Relaxed structures from a DFT study of a vacancy of Sn in SnO2 (P42/mnm)

They can include metastable forms, forms that only their symmetry keeps from distorting, and reference structures, such as a clean host or a free molecule. Many lattices were held, and may come from another functional. Learned potentials proposed many of the starting structures, and made any amorphous part.

A supercell with the defect (80 O and 39 Sn atoms, charge -2, net moment 2 μB), relaxed in HSE06:
119
Lattice="9.5191 -4.7596 -6.4013 -4.7596 -9.5191 6.4013 -9.5191 4.7596 -6.4013" pbc="T T T"
O 0.961 -0.969 -11.2
O 1.458 -3.319 -9.591
O -1.476 -1.481 -9.586
Sn -0.032 0.015 -9.635
O -3.352 1.382 -9.486
O -3.773 -5.646 -8.033
O 3.8 -3.858 -7.983
O -0.925 -3.837 -7.996
Sn -2.402 -2.395 -7.996
Sn 2.356 -2.374 -7.998
O -3.891 -0.992 -7.959
O 0.899 -0.921 -8.019
O -5.748 0.884 -7.967
O 6.293 -3.531 -6.575
Sn -4.787 -9.463 -6.351
O -3.257 -8.062 -6.419
O 3.264 -6.251 -6.411
O -1.44 -6.223 -6.392
Sn -4.784 -4.788 -6.417
Sn -0.007 -4.761 -6.398
Sn 4.679 -4.811 -6.375
O -3.289 -3.328 -6.384
O 1.44 -3.306 -6.393
O -1.461 -1.45 -6.406
O -6.231 -1.447 -6.38
Sn -4.781 -0.011 -6.386
O -8.062 1.437 -6.392
O -3.327 1.427 -6.352
O -5.593 -8.602 -4.777
O -0.917 -8.603 -4.796
O 3.838 -8.6 -4.823
Sn -2.388 -7.154 -4.797
Sn 2.369 -7.159 -4.792
Sn 7.13 -7.125 -4.804
O -3.812 -5.675 -4.788
O 0.922 -5.688 -4.802
O 5.617 -5.736 -4.804
O -5.618 -3.784 -4.795
O -0.924 -3.832 -4.796
O 3.811 -3.846 -4.81
Sn -7.131 -2.396 -4.795
Sn -2.371 -2.362 -4.807
Sn 2.386 -2.366 -4.801
O -8.594 -0.925 -4.793
O -3.839 -0.92 -4.776
O 0.915 -0.917 -4.803
O -5.687 0.92 -4.776
Sn -7.138 2.373 -4.795
O -1.448 -10.996 -3.188
Sn -0.002 -9.533 -3.187
Sn 4.78 -9.509 -3.213
O -3.261 -8.072 -3.181
O 1.459 -8.071 -3.192
O 6.23 -8.073 -3.219
O -1.441 -6.215 -3.205
O 3.287 -6.192 -3.215
Sn -9.494 -4.817 -3.248
Sn 0.006 -4.76 -3.201
Sn -4.681 -4.709 -3.224
Sn 4.783 -4.733 -3.182
O -8.065 -3.296 -3.206
O -3.265 -3.269 -3.187
O 1.439 -3.298 -3.207
O -6.207 -1.451 -3.186
O -1.449 -1.452 -3.198
O -10.978 -1.438 -3.207
Sn -9.525 0.005 -3.202
Sn -4.744 0.03 -3.177
O -3.28 1.485 -3.173
O -6.295 -5.991 -3.026
Sn 2.47 -11.804 -1.575
O 0.904 -10.463 -1.601
O -5.665 -8.577 -1.596
O -0.901 -8.599 -1.58
O 3.89 -8.528 -1.639
Sn -7.231 -7.235 -1.622
Sn -2.357 -7.147 -1.6
Sn 2.401 -7.125 -1.602
O -8.599 -5.68 -1.588
O -3.8 -5.662 -1.616
O 0.924 -5.683 -1.602
O -10.424 -3.842 -1.632
O -5.688 -3.848 -1.62
O -0.912 -3.834 -1.598
Sn -11.875 -2.378 -1.609
Sn -7.166 -2.395 -1.616
Sn -2.355 -2.366 -1.582
Sn 2.354 -2.383 -1.589
O -8.608 -0.926 -1.599
O -3.834 -0.913 -1.577
O 0.903 -0.92 -1.566
O 3.351 -10.902 -0.112
O -1.5 -10.968 -0.017
Sn -4.759 -9.507 -0.01
Sn 0.03 -9.535 0.036
O -3.314 -8.043 -0.01
O 1.475 -8.039 -0.013
O -10.965 -6.235 0
O -6.24 -6.246 -0.024
O -1.459 -6.201 -0.008
Sn -9.531 -4.765 -0.013
Sn -4.777 -4.791 -0.021
Sn 0.004 -4.766 0.005
O -8.072 -3.309 0
O -3.314 -3.31 -0.011
O -1.456 -1.466 0.008
O 0.832 -10.437 1.58
O -5.679 -8.601 1.604
O -0.963 -8.552 1.601
Sn -7.14 -7.14 1.602
Sn -2.383 -7.134 1.597
O -8.6 -5.679 1.6
O -3.834 -5.68 1.579
O -0.926 -3.835 1.596
O -1.504 -10.978 3.222
Sn -4.749 -9.516 3.217
O -3.315 -8.044 3.204
O -6.193 -6.189 3.155
O -5.68 -8.599 4.791

A supercell with the defect (80 O and 39 Sn atoms, charge -2), relaxed in HSE06:
119
Lattice="9.5191 -4.7596 -6.4013 -4.7596 -9.5191 6.4013 -9.5191 4.7596 -6.4013" pbc="T T T"
O 0.912 -0.913 -11.193
O -3.383 1.521 -9.654
O 1.499 -3.383 -9.624
O -1.512 -1.474 -9.625
Sn -2.452 -2.423 -8.131
O 0.902 -1.037 -8.123
O -3.791 -5.616 -7.998
O -0.931 -3.778 -7.992
O 3.791 -3.825 -7.983
Sn 2.321 -2.332 -7.995
O -3.809 -0.916 -7.995
O -5.696 0.872 -7.985
Sn -4.75 -9.509 -6.381
O -3.291 -8.027 -6.401
O -1.456 -6.185 -6.404
O 3.277 -6.212 -6.397
Sn -4.733 -4.736 -6.407
Sn -0.001 -4.725 -6.384
Sn 4.73 -4.736 -6.399
O 1.478 -3.338 -6.386
O 6.226 -3.309 -6.413
O -3.165 -3.129 -6.39
O -6.217 -1.473 -6.41
Sn -4.773 -0.012 -6.381
O -8.057 1.45 -6.393
O -3.398 1.489 -6.431
O -1.459 -0.608 -5.681
O -5.674 -8.596 -4.804
O -0.902 -8.594 -4.808
O 3.798 -8.621 -4.809
Sn -7.111 -7.143 -4.817
Sn -2.357 -7.125 -4.791
Sn 2.37 -7.132 -4.798
Sn 7.13 -7.133 -4.83
O 0.891 -5.685 -4.786
O 5.66 -5.68 -4.807
O -3.798 -5.62 -4.824
O 3.803 -3.852 -4.802
O -5.64 -3.789 -4.834
O -0.916 -3.75 -4.801
Sn -7.151 -2.382 -4.804
Sn 2.371 -2.354 -4.789
O -8.592 -0.932 -4.8
O -1.235 0.519 -4.791
O -5.716 0.925 -4.806
Sn -7.166 2.396 -4.786
Sn -2.335 -2.223 -4.704
O -3.96 -0.949 -4.738
O 1.067 -0.947 -4.629
O 6.161 -8.089 -3.262
O -6.242 -6.133 -3.252
O -1.403 -11.015 -3.219
Sn 4.728 -9.567 -3.229
Sn 0.009 -9.542 -3.203
O 1.473 -8.074 -3.203
O -3.278 -8.03 -3.221
O -1.459 -6.193 -3.184
O 3.32 -6.229 -3.2
Sn -9.486 -4.801 -3.205
Sn -4.756 -4.732 -3.208
Sn -0.015 -4.733 -3.186
Sn 4.752 -4.732 -3.208
O 1.494 -3.356 -3.16
O -8.052 -3.318 -3.202
O -3.309 -3.267 -3.198
O -10.982 -1.453 -3.217
O -6.262 -1.458 -3.184
Sn 0.085 -0.085 -3.219
Sn -9.519 0.001 -3.207
Sn -4.839 0.028 -3.174
O -3.363 1.469 -3.191
Sn -4.751 -9.504 -3.088
O -1.425 -1.485 -3.045
O -5.786 -8.555 -1.752
Sn 2.399 -11.937 -1.614
O 0.983 -10.435 -1.611
O -0.884 -8.602 -1.619
O 3.865 -8.59 -1.609
Sn -7.107 -7.171 -1.635
Sn -2.408 -7.167 -1.563
Sn 2.367 -7.137 -1.605
O -8.542 -5.666 -1.588
O 0.936 -5.678 -1.606
O -3.838 -5.639 -1.622
O -10.433 -3.847 -1.609
O -5.697 -3.831 -1.589
O -0.932 -3.83 -1.58
Sn -11.885 -2.379 -1.613
Sn -7.165 -2.384 -1.592
Sn -2.417 -2.392 -1.56
Sn 2.396 -2.394 -1.589
O -8.641 -0.93 -1.59
O -3.88 -0.919 -1.587
O 0.978 -0.915 -1.539
O -1.399 -11.025 -0.004
O 3.344 -10.979 -0.031
Sn -0.01 -9.535 -0.009
O 1.467 -8.073 -0.007
O -3.26 -7.99 -0.001
O -6.229 -6.261 0.027
O -10.954 -6.234 0.011
O -1.4 -6.181 -0.001
Sn -9.511 -4.778 -0.003
Sn -4.782 -4.807 -0.003
Sn 0.009 -4.757 0.002
O -8.081 -3.293 0.007
O -3.338 -3.31 0.014
O -1.472 -1.449 0.007
O 0.963 -10.433 1.569
O -0.884 -8.613 1.623
Sn -7.2 -7.22 1.559
Sn -2.389 -7.183 1.554
O -8.57 -5.68 1.597
O -3.831 -5.664 1.598
O -0.92 -3.82 1.608
O -6.171 -6.34 3.14
O -1.349 -11.057 3.25
O -3.357 -8.001 3.205
O -5.653 -8.62 4.779
